Relaxed structures from a DFT study of interstitial H near the interface of amorphous Al2O3 on amorphous SiO2

They can include metastable forms and reference structures, such as a clean host or a free molecule. Learned potentials proposed many of the starting structures, and made any amorphous part.

A periodic cell (Al52HO148Si35, charge +1), relaxed in r2SCAN:
236
Lattice="11 0 0 0 11 0 0 0 24.3453" pbc="T T T"
Al 2.385 8.412 0.054
Al 5.33 1 0.153
Al 2.495 2.928 0.156
O 2.861 6.346 0.193
Si 7.127 7.419 0.253
O 1.05 1.962 0.375
Si 8.888 5.143 0.405
O 4.194 8.692 0.365
O 4.067 2.176 0.525
Al 5.984 4.822 0.586
O 2.39 10.284 0.602
Al 0.893 0.22 0.751
Al 10.509 2.804 0.845
O 7.637 4.347 1.13
O 9.43 1.531 1.164
O 6.062 6.547 1.173
Al 9.837 7.762 1.244
O 8.084 8.309 1.259
O 9.558 6.03 1.625
Al 3.841 9.989 1.636
O 5.127 0.188 1.748
O 1.854 7.99 1.697
O 2.631 3.737 1.77
Al 2.374 6.305 1.939
O 5.426 4.122 2.081
Al 4.157 2.968 2.201
O 10.911 3.546 2.392
O 0.613 10.858 2.492
Al 8.502 1.268 2.563
O 10.505 8.535 2.607
Al 7.395 9.1 2.839
O 7.487 10.841 2.781
Al 5.427 6.781 2.918
O 5.777 8.476 2.936
Al 1.248 9.184 2.881
Al 7.124 4.113 3.002
Al 10.312 5.147 2.992
O 1.177 5.538 2.964
O 7.079 2.276 3.092
Al 1.504 3.685 3.205
O 3.683 6.433 3.177
O 3.054 9.863 3.194
Al 5.921 0.868 3.268
O 4.416 1.997 3.639
O 8.753 4.383 3.683
Al 0.32 0.869 3.913
O 1.659 1.99 3.879
O 6.367 5.622 3.928
O 9.601 1.358 3.957
O 8.367 8.385 4.092
O 10.148 6.272 4.321
Al 10.183 7.999 4.338
O 2.763 4.064 4.433
O 0.968 8.545 4.517
Al 3.86 10.276 4.697
O 5.543 10.829 4.682
Al 3.029 5.752 4.774
Al 3.154 2.333 4.994
Al 9.122 5.192 5.345
Al 9.412 2.372 5.401
O 10.882 3.313 5.401
O 0.245 10.893 5.447
O 2.99 0.531 5.604
O 3.552 8.792 5.625
O 4.404 5.702 5.818
Al 6.218 5.94 5.764
Al 7.878 8.217 5.808
O 8 6.39 6.022
Al 1.863 8.323 5.971
O 8.377 3.646 6.056
O 1.988 6.58 6.109
O 7.967 10.04 6.114
Al 6.495 0.031 6.23
O 6.096 7.728 6.161
O 9.834 8.348 6.181
Al 9.69 10.426 6.435
Al 1.589 0.146 6.586
O 6.549 1.671 6.61
O 9.495 1.234 6.732
O 3.528 2.957 6.69
O 10.3 5.475 6.72
Al 4.719 8.513 6.902
Al 10.985 3.922 7.018
O 6.103 4.597 7.03
Al 7.116 3.168 7.156
Al 4.34 4.545 7.265
O 5.584 9.993 7.26
O 1.679 9.508 7.353
Al 9.811 6.907 7.605
O 1.267 1.449 7.705
O 1.55 4.23 7.686
Al 1.842 5.944 7.818
Al 2.517 2.8 8.249
O 10.118 10.477 8.18
Al 10.504 1.308 8.327
O 3.541 5.88 8.33
O 10.135 3.106 8.372
O 0.469 6.965 8.445
O 8.751 8.114 8.508
O 3.988 8.744 8.537
O 8.723 5.692 8.755
O 7.369 3.293 8.961
O 4.251 3.625 8.982
Al 2.418 9.38 9.015
Al 5.698 9.609 9
Al 8.923 9.707 9.213
Al 8.992 4.043 9.343
O 7.312 10.394 9.312
Al 7.738 6.991 9.403
O 6.218 7.918 9.63
O 5.043 0.118 9.72
Al 5.837 3.65 9.83
O 1.929 2.718 9.943
O 2.42 10.848 9.982
Al 3.719 5.33 10.118
O 10.826 1.027 10.175
O 1.757 5.446 10.188
Al 0.684 6.872 10.217
O 1.893 8.205 10.316
O 5.623 5.29 10.396
Al 6.662 0.646 10.503
Al 1.571 1.229 10.81
O 9.504 9.858 10.829
O 8.287 1.229 10.917
O 9.804 4.159 10.892
O 5.917 2.404 11.105
O 7.789 6.742 11.14
O 4.001 6.858 11.132
Al 4.018 10.821 11.113
Si 9.639 0.406 11.193
Al 5.859 6.966 11.221
O 10.339 7.247 11.182
Al 1.519 3.947 11.272
Si 2.933 7.979 11.622
O 3.329 4.137 11.687
O 3.691 9.318 11.893
O 5.818 10.908 11.942
O 3.084 0.972 12.083
Si 9.068 7.075 12.134
O 0.937 2.355 12.196
O 7.601 3.99 12.223
Si 9.182 4.295 12.382
Si 6.456 2.955 12.591
O 0.923 4.934 12.631
O 10.168 0.61 12.711
O 2.009 7.38 12.796
O 6.028 7.76 12.792
O 9.279 5.757 13.055
O 8.609 8.252 13.144
Si 10.766 2.001 13.296
O 5.332 3.85 13.339
Si 3.731 4.012 13.273
O 9.727 3.201 13.41
Si 6.112 0.242 13.495
O 6.885 1.684 13.504
Si 1.698 5.966 13.549
Si 3.261 1.107 13.709
Si 7.107 8.414 13.782
O 3.122 2.691 14.019
O 3.121 5.309 14.045
O 6.908 10.011 14.132
O 4.676 0.504 14.194
O 2.16 0.222 14.492
O 0.127 1.733 14.844
O 0.78 6.365 14.826
O 7.088 7.707 15.249
Si 1.066 0.673 15.587
Si 10.911 6.534 16.117
O 0.281 10.397 16.18
O 10.321 8.01 16.39
O 9.843 5.395 16.454
O 1.78 1.401 16.818
Si 6.933 7.83 16.835
Si 10.698 9.351 17.234
O 5.463 7.3 17.268
O 7.202 9.392 17.298
O 1.075 6.446 17.396
O 8.246 1.152 17.637
O 1.681 3.863 17.62
O 7.852 6.702 17.554
Si 8.869 5.485 17.778
H 1.03 7.365 17.857
O 8.238 3.986 17.967
O 3.322 8.436 17.954
Si 1.832 2.321 18.109
O 9.527 9.947 18.14
Si 8.025 10.564 18.11
O 3.406 5.795 18.249
Si 1.897 5.273 18.333
Si 4.291 7.179 18.324
O 0.819 8.788 18.306
Si 8.046 2.49 18.607
O 3.271 2.105 18.826
O 9.81 6.046 18.984
Si 2.275 9.072 19.001
O 0.721 1.883 19.218
O 6.54 2.253 19.193
O 2.491 10.627 19.206
O 7.279 10.733 19.549
O 1.147 5.271 19.753
Si 3.3 0.868 19.88
O 9.057 2.423 19.888
O 4.744 7.267 19.881
O 4.794 0.402 20.116
Si 6.318 0.925 20.123
Si 10.671 5.742 20.329
O 2.373 8.173 20.334
Si 0.783 1.468 20.812
O 9.712 4.711 21.089
Si 3.677 7.537 21.092
O 10.98 0.136 21.207
O 2.38 1.301 21.161
Si 9.545 3.142 21.273
O 10.998 6.856 21.401
O 6.585 1.304 21.638
O 0.038 2.622 21.655
O 3.346 6.202 21.912
O 4.317 8.645 22.058
O 9.95 9.013 22.078
O 8.471 2.876 22.436
Si 10.128 10.556 22.49
Si 0.023 7.918 22.619
O 8.695 0.274 22.666
Si 7.675 1.512 22.808
O 1.547 8.371 22.906
O 2.486 4.068 23.238
Si 3.417 5.37 23.306
Si 5.058 9.159 23.371
O 5.104 10.73 23.373
O 6.476 8.381 23.513
O 4.952 4.927 23.591
O 8.009 6.24 23.875
O 10.879 10.575 23.895
O 10.487 7.431 24.056
O 6.859 1.714 24.175
O 9.993 4.161 24.2

A periodic cell (Al52HO148Si35, net moment 1 μB), relaxed in r2SCAN:
236
Lattice="11 0 0 0 11 0 0 0 24.3453" pbc="T T T"
Al 5.412 1.036 0.091
Al 2.512 2.905 0.142
Al 2.429 8.43 0.1
O 2.881 6.358 0.234
O 1.047 1.958 0.349
Si 7.124 7.44 0.274
Si 8.886 5.16 0.421
O 4.224 8.738 0.374
O 4.11 2.178 0.486
Al 5.968 4.836 0.601
O 2.4 10.317 0.61
Al 0.878 0.216 0.732
Al 10.512 2.802 0.832
O 7.627 4.379 1.145
O 9.452 1.515 1.176
O 6.056 6.562 1.19
Al 9.804 7.797 1.343
O 8.058 8.322 1.312
O 9.576 6.038 1.639
Al 3.86 10.063 1.616
O 5.181 0.231 1.716
O 1.881 8.017 1.738
O 2.641 3.667 1.779
Al 2.384 6.334 1.965
O 5.426 4.118 2.093
Al 4.182 2.933 2.178
O 10.92 3.537 2.387
O 0.621 10.866 2.488
Al 8.517 1.266 2.57
O 10.511 8.566 2.68
O 7.503 10.84 2.812
Al 5.427 6.783 2.941
Al 7.386 9.102 2.889
Al 1.269 9.206 2.909
Al 7.131 4.12 3.004
Al 10.329 5.14 2.995
O 1.19 5.524 2.953
O 5.776 8.474 2.997
O 7.093 2.281 3.083
Al 1.52 3.671 3.198
O 3.686 6.431 3.21
O 3.086 9.904 3.186
Al 5.938 0.873 3.27
O 4.425 1.986 3.638
O 8.763 4.388 3.683
Al 0.321 0.868 3.912
O 1.659 1.984 3.901
O 6.375 5.617 3.937
O 9.605 1.359 3.968
O 8.375 8.368 4.117
O 10.174 6.263 4.33
O 2.757 4.059 4.447
Al 10.209 7.993 4.379
O 1.009 8.537 4.541
Al 3.881 10.27 4.702
O 5.561 10.831 4.685
Al 3.032 5.741 4.803
Al 3.161 2.327 4.995
Al 9.14 5.179 5.349
Al 9.415 2.366 5.413
O 10.874 3.321 5.403
O 0.246 10.885 5.444
O 3.002 0.519 5.608
O 3.576 8.783 5.628
O 4.419 5.689 5.828
Al 6.232 5.927 5.774
Al 7.89 8.202 5.83
O 8.014 6.376 6.025
Al 1.893 8.305 5.995
O 8.373 3.638 6.054
O 7.978 10.03 6.125
Al 6.507 0.021 6.235
O 2.005 6.567 6.155
O 6.113 7.712 6.187
O 9.849 8.341 6.199
Al 9.699 10.419 6.444
Al 1.594 0.137 6.58
O 6.56 1.661 6.608
O 9.501 1.226 6.739
O 3.544 2.941 6.688
O 10.307 5.467 6.73
Al 4.734 8.502 6.913
Al 0 3.918 7.022
O 6.112 4.586 7.039
Al 7.119 3.157 7.161
Al 4.349 4.532 7.274
O 5.596 9.985 7.264
O 1.686 9.505 7.352
Al 9.818 6.894 7.622
O 1.269 1.443 7.695
O 1.568 4.216 7.678
Al 1.85 5.926 7.888
Al 2.529 2.783 8.248
O 10.123 10.469 8.186
Al 10.513 1.303 8.335
O 3.567 5.859 8.341
O 10.139 3.103 8.37
O 0.457 6.96 8.464
O 8.75 8.108 8.508
O 3.988 8.743 8.535
O 8.715 5.683 8.749
O 7.367 3.274 8.964
O 4.257 3.591 8.981
Al 2.42 9.382 9.015
Al 5.703 9.602 9.007
Al 8.93 9.698 9.224
Al 8.985 4.034 9.338
O 7.317 10.379 9.329
Al 7.736 6.984 9.401
O 6.211 7.902 9.608
O 5.051 0.116 9.718
Al 5.836 3.624 9.843
O 1.92 2.713 9.931
O 2.42 10.857 9.962
Al 3.724 5.309 10.128
O 1.75 5.444 10.134
O 10.825 1.024 10.175
Al 0.671 6.874 10.245
O 1.887 8.204 10.297
O 5.619 5.266 10.398
Al 6.663 0.632 10.526
Al 1.571 1.229 10.816
O 9.518 9.854 10.834
O 8.286 1.216 10.931
O 9.765 4.144 10.891
O 5.906 2.384 11.118
O 7.771 6.732 11.132
O 3.998 6.851 11.101
Al 4.018 10.824 11.107
Si 9.645 0.402 11.203
Al 5.851 6.95 11.208
O 10.309 7.248 11.185
Al 1.501 3.947 11.255
Si 2.935 7.971 11.601
O 3.306 4.138 11.676
O 3.691 9.311 11.86
O 5.805 10.894 11.95
O 3.069 0.97 12.063
Si 9.041 7.067 12.146
O 0.927 2.364 12.186
O 7.569 3.965 12.246
Si 9.151 4.28 12.386
Si 6.419 2.937 12.617
O 0.886 4.961 12.565
O 10.183 0.606 12.713
O 1.999 7.368 12.746
O 5.988 7.751 12.764
O 9.242 5.742 13.045
O 8.556 8.238 13.145
Si 10.768 2.003 13.306
O 5.286 3.841 13.339
Si 3.681 4.005 13.277
O 9.711 3.186 13.401
Si 6.069 0.212 13.517
O 6.835 1.661 13.528
Si 1.627 5.98 13.539
Si 3.208 1.082 13.7
Si 7.052 8.372 13.794
O 3.083 2.669 14.001
O 3.045 5.292 14.033
O 4.62 0.472 14.187
O 6.848 9.97 14.153
O 2.079 0.179 14.412
O 0.664 6.445 14.721
O 0.131 1.75 14.848
O 6.986 7.607 15.218
Si 1.03 0.627 15.571
Si 10.905 6.51 16.126
O 9.759 5.363 16.236
O 0.172 10.408 16.152
O 10.273 7.987 16.366
O 1.87 1.342 16.728
Si 6.845 7.645 16.821
Si 10.657 9.304 17.222
O 1.025 6.286 17.252
O 5.377 7.113 17.251
O 7.083 9.202 17.301
O 7.969 3.706 17.437
O 8.065 0.954 17.467
Si 8.739 5.183 17.512
O 7.79 6.503 17.479
O 1.636 3.775 17.691
O 3.269 8.354 17.93
Si 7.912 10.403 18.043
Si 1.859 2.233 18.053
O 9.42 9.85 18.099
Si 7.89 2.351 18.337
Si 1.737 5.279 18.266
O 3.297 5.713 18.318
Si 4.191 7.072 18.314
O 0.761 8.975 18.332
O 3.283 2.013 18.799
Si 2.216 9.002 18.964
O 0.716 1.663 19.069
O 6.437 2.129 19.052
O 2.572 10.524 19.259
O 7.201 10.631 19.497
O 8.959 2.478 19.582
O 9.966 7.132 19.573
O 0.957 5.342 19.687
Si 3.279 0.813 19.892
O 4.696 7.236 19.864
H 9.87 7.994 19.996
Si 6.282 0.858 20.06
O 4.763 0.382 20.236
O 2.31 8.118 20.334
Si 10.656 5.96 20.449
Si 0.743 1.489 20.691
O 9.523 4.82 20.715
Si 9.49 3.233 20.935
O 2.317 1.318 21.124
Si 3.642 7.53 21.071
O 10.909 0.222 21.212
O 0.015 2.79 21.3
O 6.659 1.295 21.535
O 3.337 6.212 21.94
O 0.108 6.515 21.892
O 4.322 8.629 22.046
O 10.111 8.952 21.994
O 8.575 2.834 22.215
Si 10.142 10.518 22.458
O 8.683 0.188 22.667
Si 7.75 1.515 22.683
Si 0.117 7.886 22.734
O 1.629 8.392 22.948
O 2.476 4.085 23.272
Si 3.407 5.385 23.321
Si 5.066 9.17 23.342
O 5.141 10.742 23.352
O 6.486 8.392 23.522
O 4.946 4.937 23.608
O 8.041 6.286 23.902
O 10.883 10.559 23.87
O 6.922 1.774 24.051
O 9.954 4.151 24.202
O 10.533 7.63 24.199

A periodic cell (Al52HO148Si35, net moment 1 μB), relaxed in r2SCAN:
236
Lattice="11 0 0 0 11 0 0 0 24.3453" pbc="T T T"
Al 2.501 2.929 0.147
Al 2.392 8.412 0.052
Al 5.327 0.992 0.157
O 2.854 6.346 0.175
Si 7.136 7.416 0.241
O 4.205 8.676 0.345
O 1.056 1.96 0.363
Si 8.89 5.137 0.398
O 4.072 2.178 0.514
Al 5.982 4.818 0.58
O 2.415 10.272 0.601
Al 0.922 0.215 0.748
Al 10.513 2.799 0.839
O 9.424 1.531 1.147
O 7.638 4.345 1.12
O 6.07 6.545 1.158
Al 9.841 7.758 1.244
O 8.091 8.31 1.246
O 9.564 6.024 1.615
O 5.131 0.181 1.746
O 1.86 7.988 1.691
Al 3.87 9.954 1.653
O 2.632 3.74 1.757
Al 2.374 6.297 1.928
O 5.426 4.123 2.076
Al 4.158 2.968 2.201
O 10.91 3.543 2.383
O 0.621 10.855 2.482
Al 8.506 1.271 2.556
O 10.509 8.532 2.603
Al 7.391 9.106 2.826
O 7.491 10.844 2.773
Al 5.428 6.79 2.906
O 5.76 8.496 2.884
Al 1.254 9.18 2.883
Al 7.12 4.115 3.005
Al 10.312 5.146 2.991
O 1.173 5.535 2.953
O 7.082 2.278 3.084
Al 1.505 3.683 3.196
O 3.686 6.431 3.161
O 3.054 9.857 3.199
Al 5.923 0.871 3.269
O 4.42 1.996 3.638
O 8.754 4.381 3.68
Al 0.327 0.864 3.909
O 9.61 1.365 3.945
O 1.659 1.993 3.872
O 6.369 5.633 3.918
O 8.357 8.385 4.081
O 10.139 6.276 4.314
Al 10.179 8.004 4.337
O 2.771 4.064 4.416
O 0.962 8.547 4.519
Al 3.856 10.283 4.704
O 5.545 10.828 4.681
Al 3.032 5.754 4.761
Al 3.157 2.34 4.994
Al 9.117 5.195 5.343
Al 9.411 2.376 5.392
O 10.88 3.321 5.401
O 0.248 10.901 5.449
O 2.992 0.545 5.606
O 3.547 8.802 5.632
O 4.402 5.696 5.813
Al 6.213 5.944 5.758
Al 7.868 8.221 5.799
O 7.993 6.392 6.019
Al 1.861 8.325 5.974
O 8.373 3.647 6.057
O 1.979 6.574 6.084
O 6.087 7.737 6.13
O 7.964 10.043 6.113
Al 6.491 0.033 6.233
O 9.824 8.348 6.181
Al 9.688 10.43 6.43
Al 1.592 0.156 6.592
O 6.538 1.671 6.627
O 9.491 1.239 6.725
O 3.519 2.971 6.695
O 10.295 5.481 6.716
Al 4.715 8.506 6.909
Al 10.979 3.928 7.02
O 6.102 4.604 7.037
Al 7.111 3.17 7.158
Al 4.338 4.551 7.266
O 5.586 9.989 7.265
O 1.67 9.517 7.359
Al 9.807 6.911 7.606
O 1.258 1.459 7.713
O 1.539 4.241 7.702
Al 1.842 5.958 7.789
O 10.105 10.485 8.182
Al 10.493 1.313 8.322
Al 2.509 2.807 8.254
O 3.533 5.886 8.332
O 10.129 3.11 8.377
O 0.466 6.956 8.45
O 8.755 8.114 8.523
O 3.99 8.755 8.556
O 8.726 5.693 8.76
O 7.364 3.296 8.97
O 4.241 3.636 8.997
Al 2.41 9.379 9.015
Al 5.689 9.614 9.006
Al 8.915 9.711 9.216
Al 8.987 4.046 9.346
O 7.306 10.399 9.323
Al 7.728 6.989 9.398
O 5.037 0.129 9.73
O 6.215 7.926 9.651
Al 5.831 3.651 9.836
O 1.926 2.72 9.955
O 2.409 10.841 10.003
Al 3.714 5.335 10.117
O 10.815 1.034 10.182
O 1.765 5.446 10.225
Al 0.686 6.866 10.216
O 1.889 8.205 10.33
O 5.618 5.289 10.416
Al 6.654 0.651 10.508
Al 1.56 1.228 10.809
O 9.498 9.861 10.834
O 8.275 1.231 10.941
O 9.782 4.154 10.906
O 5.913 2.413 11.124
O 7.795 6.74 11.142
O 4 6.862 11.143
Al 4.006 10.814 11.115
Si 9.631 0.408 11.198
Al 5.858 6.967 11.225
O 10.354 7.244 11.201
Al 1.527 3.945 11.288
Si 2.93 7.98 11.632
O 3.33 4.127 11.714
O 3.679 9.321 11.924
O 5.816 10.905 11.95
O 3.093 0.978 12.092
Si 9.072 7.073 12.134
O 0.936 2.348 12.207
O 7.59 3.997 12.269
Si 9.173 4.296 12.397
Si 6.448 2.952 12.61
O 10.159 0.61 12.72
O 0.922 4.917 12.658
O 2.017 7.372 12.815
O 6.031 7.751 12.805
O 9.279 5.76 13.067
O 8.613 8.253 13.146
Si 10.761 2 13.299
Si 3.725 4.001 13.297
O 9.727 3.203 13.425
O 5.325 3.836 13.376
Si 6.109 0.236 13.502
O 6.88 1.679 13.522
Si 1.701 5.959 13.559
Si 3.263 1.099 13.714
Si 7.112 8.411 13.782
O 3.115 2.679 14.046
O 3.116 5.298 14.074
O 6.906 10.005 14.142
O 4.674 0.494 14.21
O 2.157 0.209 14.492
O 0.778 6.368 14.835
O 0.123 1.728 14.851
O 7.105 7.702 15.252
Si 1.067 0.669 15.583
Si 10.904 6.535 16.118
O 0.282 10.396 16.185
O 10.314 8.011 16.397
O 9.834 5.399 16.459
O 1.786 1.396 16.813
Si 6.933 7.829 16.833
Si 10.697 9.352 17.237
O 5.458 7.302 17.254
O 7.2 9.392 17.297
O 1.067 6.446 17.401
O 8.245 1.153 17.633
O 1.685 3.863 17.61
O 7.843 6.702 17.567
Si 8.866 5.489 17.786
H 1.022 7.363 17.866
O 3.316 8.436 17.941
O 8.236 3.989 17.972
Si 1.837 2.321 18.1
O 9.525 9.949 18.141
Si 8.023 10.565 18.107
O 3.403 5.796 18.239
Si 1.894 5.271 18.329
Si 4.287 7.181 18.313
O 0.816 8.789 18.31
Si 8.047 2.489 18.608
O 3.277 2.105 18.817
O 9.81 6.053 18.987
Si 2.276 9.072 18.996
O 0.726 1.888 19.209
O 6.542 2.252 19.192
O 2.496 10.628 19.195
O 7.279 10.732 19.544
O 1.144 5.261 19.748
Si 3.303 0.869 19.873
O 9.062 2.418 19.884
O 4.746 7.268 19.866
O 4.797 0.402 20.108
Si 6.321 0.924 20.124
Si 10.672 5.739 20.333
O 2.379 8.172 20.325
Si 0.787 1.472 20.804
O 2.384 1.303 21.15
O 9.705 4.706 21.079
Si 3.685 7.538 21.087
O 10.982 0.139 21.186
Si 9.546 3.137 21.273
O 0.007 6.849 21.403
O 6.595 1.297 21.635
O 0.043 2.627 21.645
O 3.351 6.199 21.895
O 4.335 8.65 22.036
O 9.971 9.014 22.064
O 8.472 2.866 22.43
Si 10.144 10.557 22.481
Si 0.039 7.92 22.619
O 8.707 0.267 22.653
Si 7.681 1.5 22.812
O 1.564 8.371 22.892
O 2.492 4.064 23.22
Si 3.419 5.37 23.297
Si 5.07 9.156 23.361
O 5.113 10.728 23.362
O 6.489 8.378 23.492
O 4.957 4.932 23.576
O 8.026 6.242 23.861
O 10.91 10.586 23.874
O 10.502 7.442 24.054
O 6.862 1.698 24.172
O 9.995 4.155 24.186

A periodic cell (Al52HO148Si35, charge -1), relaxed in r2SCAN:
236
Lattice="11 0 0 0 11 0 0 0 24.3453" pbc="T T T"
Al 5.402 1.024 0.103
Al 2.518 2.903 0.149
Al 2.396 8.428 0.078
O 2.884 6.347 0.241
Si 7.147 7.458 0.277
O 1.054 1.962 0.37
Si 8.917 5.189 0.418
O 4.201 8.736 0.363
O 4.112 2.173 0.505
Al 5.999 4.849 0.593
O 2.379 10.324 0.621
Al 0.86 0.223 0.748
Al 10.526 2.821 0.841
O 7.655 4.389 1.143
O 9.469 1.538 1.202
O 6.081 6.574 1.197
Al 9.857 7.802 1.295
O 8.099 8.336 1.304
Al 3.843 10.058 1.601
O 5.174 0.215 1.729
O 9.563 6.06 1.669
O 1.903 8.025 1.744
O 2.655 3.676 1.789
Al 2.398 6.34 1.96
O 5.449 4.129 2.089
Al 4.2 2.947 2.176
O 10.935 3.548 2.409
O 0.624 10.877 2.514
Al 8.522 1.275 2.579
O 10.532 8.56 2.664
O 7.512 10.847 2.818
Al 5.447 6.787 2.935
Al 7.42 9.104 2.873
Al 1.278 9.215 2.903
Al 7.15 4.127 2.994
Al 10.34 5.154 2.998
O 1.211 5.539 2.971
O 5.814 8.472 3.012
O 7.098 2.286 3.095
Al 1.536 3.683 3.204
O 3.704 6.439 3.211
O 3.094 9.908 3.189
Al 5.944 0.872 3.264
O 4.435 1.999 3.641
O 8.776 4.39 3.699
Al 0.326 0.885 3.924
O 1.668 1.997 3.919
O 6.387 5.621 3.943
O 9.605 1.364 3.987
O 8.401 8.386 4.121
O 10.19 6.269 4.345
Al 10.222 7.999 4.367
O 2.768 4.07 4.462
O 1.014 8.555 4.545
Al 3.889 10.282 4.697
O 5.569 10.843 4.692
Al 3.041 5.755 4.797
Al 3.174 2.338 4.997
Al 9.421 2.375 5.427
O 10.885 3.318 5.425
Al 9.15 5.188 5.355
O 0.254 10.901 5.46
O 3.017 0.53 5.615
O 3.586 8.798 5.633
O 4.425 5.704 5.832
Al 6.24 5.939 5.772
Al 7.904 8.213 5.827
O 8.024 6.387 6.027
Al 1.902 8.32 5.995
O 8.385 3.649 6.073
O 7.989 10.04 6.132
Al 6.518 0.033 6.236
O 2.014 6.583 6.162
O 6.125 7.724 6.193
O 9.86 8.348 6.206
Al 9.71 10.428 6.451
Al 1.607 0.152 6.585
O 6.569 1.671 6.621
O 3.555 2.952 6.699
O 10.314 5.475 6.743
O 9.505 1.235 6.756
Al 4.747 8.519 6.914
Al 0.009 3.929 7.035
O 6.119 4.599 7.042
Al 7.124 3.169 7.169
Al 4.357 4.548 7.277
O 5.612 9.999 7.273
O 1.701 9.519 7.358
Al 9.827 6.909 7.625
O 1.282 1.454 7.706
O 1.579 4.229 7.69
Al 1.861 5.941 7.894
O 10.137 10.476 8.194
Al 10.524 1.312 8.343
Al 2.539 2.796 8.256
O 3.579 5.875 8.347
O 10.151 3.112 8.384
O 0.465 6.969 8.475
O 8.759 8.119 8.518
O 4.005 8.758 8.539
O 8.718 5.694 8.757
O 7.375 3.284 8.972
O 4.269 3.609 8.992
Al 2.437 9.4 9.017
Al 5.715 9.615 9.016
Al 8.94 9.71 9.23
Al 8.992 4.046 9.345
O 7.329 10.395 9.337
Al 7.745 6.997 9.414
O 6.224 7.921 9.631
O 5.063 0.129 9.728
O 1.935 2.722 9.942
Al 5.848 3.638 9.855
O 2.434 10.87 9.973
Al 3.741 5.323 10.136
O 1.768 5.457 10.139
O 10.839 1.033 10.181
Al 0.687 6.886 10.256
O 1.908 8.216 10.291
O 5.639 5.28 10.409
Al 6.675 0.646 10.537
Al 1.584 1.24 10.832
O 9.528 9.865 10.839
O 8.3 1.227 10.938
O 9.769 4.15 10.896
O 5.914 2.397 11.129
O 7.787 6.751 11.145
O 4.022 6.864 11.108
Al 4.034 10.839 11.122
Si 9.658 0.412 11.211
Al 5.874 6.964 11.239
O 10.323 7.262 11.193
Al 1.517 3.958 11.264
Si 2.953 7.982 11.597
O 3.32 4.154 11.684
O 3.715 9.318 11.859
O 5.818 10.908 11.96
O 3.076 0.973 12.082
O 0.939 2.372 12.196
Si 9.059 7.08 12.162
O 7.578 3.975 12.254
Si 9.162 4.285 12.394
Si 6.425 2.954 12.631
O 0.889 4.972 12.562
O 10.201 0.61 12.717
O 2.004 7.376 12.723
O 6.017 7.738 12.812
O 9.253 5.747 13.046
O 8.578 8.25 13.161
Si 10.783 2.005 13.321
O 5.293 3.865 13.346
Si 3.686 4.029 13.29
O 9.72 3.185 13.4
Si 6.085 0.222 13.53
O 6.844 1.676 13.536
Si 1.614 6.005 13.539
Si 3.22 1.099 13.723
Si 7.083 8.374 13.842
O 3.097 2.688 14.007
O 3.034 5.314 14.035
O 4.636 0.486 14.195
O 6.866 9.982 14.159
O 2.1 0.205 14.45
O 0.622 6.515 14.668
O 0.136 1.746 14.859
O 7.054 7.643 15.278
Si 1.047 0.648 15.616
Si 10.897 6.525 16.107
O 9.708 5.425 16.153
O 0.217 10.412 16.19
O 10.284 8.007 16.405
O 1.867 1.396 16.759
Si 6.915 7.675 16.895
O 1.08 6.262 17.149
O 5.436 7.132 17.275
Si 10.679 9.316 17.27
O 7.125 9.251 17.354
O 8.038 3.791 17.54
Si 8.848 5.244 17.548
O 8.117 1.03 17.557
O 7.869 6.56 17.572
O 1.551 3.781 17.778
O 3.272 8.306 17.913
Si 1.809 2.25 18.118
O 9.454 9.905 18.125
Si 7.948 10.465 18.105
O 3.326 5.67 18.22
Si 1.724 5.315 18.279
Si 4.206 7.028 18.291
Si 7.941 2.437 18.435
O 0.775 8.951 18.374
O 9.883 5.255 18.728
O 3.239 2.058 18.865
Si 2.255 9 18.953
O 0.687 1.581 19.101
O 6.46 2.197 19.102
O 2.663 10.53 19.146
O 7.21 10.69 19.547
O 8.959 2.536 19.716
O 1.085 5.56 19.725
Si 3.275 0.807 19.896
O 4.688 7.175 19.85
H 9.942 7.269 19.891
Si 6.296 0.925 20.105
Si 10.51 5.953 20.247
O 4.773 0.45 20.273
O 2.369 8.2 20.357
Si 0.707 1.442 20.732
O 2.283 1.198 21.143
Si 9.531 3.277 21.076
O 9.507 4.857 21.074
Si 3.659 7.521 21.062
O 10.829 0.229 21.307
O 0.078 2.798 21.319
O 6.671 1.357 21.588
O 0.137 6.51 21.765
O 3.358 6.22 21.955
O 4.382 8.608 22.028
O 10.061 8.915 22.087
O 8.694 2.724 22.369
Si 10.085 10.46 22.531
Si 0.12 7.799 22.662
O 8.598 0.078 22.752
Si 7.766 1.466 22.754
O 1.613 8.402 22.93
O 2.499 4.072 23.276
Si 3.414 5.383 23.32
Si 5.063 9.17 23.34
O 5.106 10.745 23.358
O 4.955 4.939 23.621
O 6.495 8.427 23.557
O 8.048 6.298 23.906
O 10.818 10.54 23.957
O 6.925 1.74 24.121
O 10.005 4.188 24.237
O 10.61 7.505 24.184
